Relaxed crystal structures

CaNF (P4/nmm), relaxed in r2SCAN:
{"group": "P4/nmm", "origin": 2, "cell": {"a": 3.603, "c": 11.867}, "sites": [["Ca", "2c", 0.25, 0.25, 0.1172], ["Ca", "2c", 0.25, 0.25, 0.6249], ["N", "2c", 0.25, 0.25, 0.325], ["N", "2c", 0.25, 0.25, 0.4316], ["F", "2a", 0.75, 0.25, 0], ["F", "2c", 0.25, 0.25, 0.8185]]}

CaNF (C2/m), relaxed in r2SCAN:
{"group": "C2/m", "cell": {"a": 6.596, "b": 3.746, "c": 6.486, "beta": 96.43}, "sites": [["Ca", "4i", 0.6462, 0, 0.2498], ["N", "4i", 0.9319, 0, 0.0607], ["F", "4i", 0.6798, 0, 0.6187]]}

CaNF (C2/m), relaxed in r2SCAN:
{"group": "C2/m", "cell": {"a": 6.727, "b": 3.784, "c": 6.509, "beta": 96.78}, "sites": [["Ca", "4i", 0.1945, 0, 0.2438], ["N", "4i", 0.438, 0, 0.5663], ["F", "4i", 0.1505, 0, 0.876]]}

CaNF (P-1), relaxed in r2SCAN:
{"group": "P-1", "cell": {"a": 3.812, "b": 3.751, "c": 5.91, "alpha": 81.26, "beta": 83.26, "gamma": 83.98}, "sites": [["Ca", "2i", 0.2732, 0.2996, 0.2667], ["N", "2i", 0.0858, 0.8559, 0.04], ["F", "2i", 0.7448, 0.2532, 0.4783]]}

CaNF (C2/m), relaxed in r2SCAN:
{"group": "C2/m", "cell": {"a": 15.691, "b": 3.656, "c": 8.998, "beta": 97.97}, "sites": [["Ca", "4i", 0.1503, 0.5, 0.5131], ["Ca", "4i", 0.1834, 0.5, 0.1297], ["Ca", "4i", 0.4601, 0.5, 0.1701], ["N", "4i", 0.0768, 0, 0.3787], ["N", "4i", 0.1242, 0, 0.2755], ["N", "4i", 0.0393, 0.5, 0.0292], ["F", "4i", 0.3148, 0.5, 0.0354], ["F", "4i", 0.27, 0.5, 0.3797], ["F", "4i", 0.4083, 0, 0.2775]]}

CaNF (C2/m), relaxed in r2SCAN:
{"group": "C2/m", "cell": {"a": 6.741, "b": 3.723, "c": 82.17, "beta": 90.7}, "sites": [["Ca", "4i", 0.6284, 0, 0.0191], ["Ca", "4i", 0.8853, 0, 0.0573], ["Ca", "4i", 0.1422, 0, 0.0956], ["Ca", "4i", 0.3991, 0, 0.1338], ["Ca", "4i", 0.6559, 0, 0.172], ["Ca", "4i", 0.9123, 0, 0.2102], ["Ca", "4i", 0.1658, 0, 0.2487], ["Ca", "4i", 0.8271, 0, 0.2876], ["Ca", "4i", 0.4949, 0, 0.3262], ["Ca", "4i", 0.1627, 0, 0.3648], ["Ca", "4i", 0.8305, 0, 0.4034], ["Ca", "4i", 0.4983, 0, 0.4421], ["Ca", "4i", 0.1661, 0, 0.4807], ["N", "4i", 0.9245, 0, 0.0044], ["N", "4i", 0.1814, 0, 0.0427], ["N", "4i", 0.3323, 0, 0.0338], ["N", "4i", 0.4383, 0, 0.0809], ["N", "4i", 0.5892, 0, 0.072], ["N", "4i", 0.6952, 0, 0.1191], ["N", "4i", 0.8461, 0, 0.1102], ["N", "4i", 0.952, 0, 0.1573], ["N", "4i", 0.103, 0, 0.1485], ["N", "4i", 0.2088, 0, 0.1955], ["N", "4i", 0.3598, 0, 0.1867], ["N", "4i", 0.4672, 0, 0.234], ["N", "4i", 0.6151, 0, 0.2248], ["F", "4i", 0.1577, 0, 0.2777], ["F", "4i", 0.8255, 0, 0.3164], ["F", "4i", 0.4933, 0, 0.355], ["F", "4i", 0.161, 0, 0.3937], ["F", "4i", 0.8288, 0, 0.4323], ["F", "4i", 0.4966, 0, 0.4709], ["F", "4i", 0.1644, 0, 0.5095], ["F", "4i", 0.8273, 0, 0.2589], ["F", "4i", 0.4967, 0, 0.2974], ["F", "4i", 0.1644, 0, 0.336], ["F", "4i", 0.8322, 0, 0.3746], ["F", "4i", 0.5, 0, 0.4132], ["F", "4i", 0.1678, 0, 0.4519]]}

CaNF (P-3m1), relaxed in r2SCAN:
{"group": "P-3m1", "cell": {"a": 3.73, "c": 15.246}, "sites": [["Ca", "2d", "1/3", "2/3", 0.0805], ["Ca", "2d", "2/3", "1/3", 0.3132], ["N", "1a", 0, 0, 0], ["N", "1b", 0, 0, 0.5], ["N", "2c", 0, 0, 0.4228], ["F", "2d", "1/3", "2/3", 0.295], ["F", "2d", "2/3", "1/3", 0.1736]]}

CaNF (P2/m), relaxed in r2SCAN:
{"group": "P2/m", "cell": {"a": 8.154, "b": 3.722, "c": 6.028, "beta": 83.48}, "sites": [["Ca", "2n", 0.1281, 0.5, 0.2054], ["Ca", "2m", 0.7676, 0, 0.283], ["N", "1a", 0, 0, 0], ["N", "1e", 0.5, 0.5, 0], ["N", "2n", 0.614, 0.5, 0.1011], ["F", "2n", 0.1296, 0.5, 0.5955], ["F", "2m", 0.7131, 0, 0.6726]]}

CaNF (C2), relaxed in r2SCAN:
{"group": "C2", "cell": {"a": 6.472, "b": 3.85, "c": 25.502, "beta": 93.04}, "sites": [["Ca", "2a", 0, 0, 0], ["Ca", "2b", 0, 0.0271, 0.5], ["Ca", "4c", 0.1433, 0.3896, 0.1242], ["Ca", "4c", 0.1436, 0.5271, 0.3749], ["Ca", "4c", 0.2107, 0.5155, 0.7508], ["N", "4c", 0.0007, 0.8291, 0.8281], ["N", "4c", 0.0673, 0.0591, 0.7987], ["N", "4c", 0.144, 0.5608, 0.9521], ["N", "4c", 0.2123, 0.328, 0.9238], ["F", "4c", 0.0151, 0.0271, 0.5933], ["F", "4c", 0.1279, 0.5301, 0.2821], ["F", "4c", 0.1588, 0.5271, 0.4682], ["F", "4c", 0.1976, 0.527, 0.6572]]}
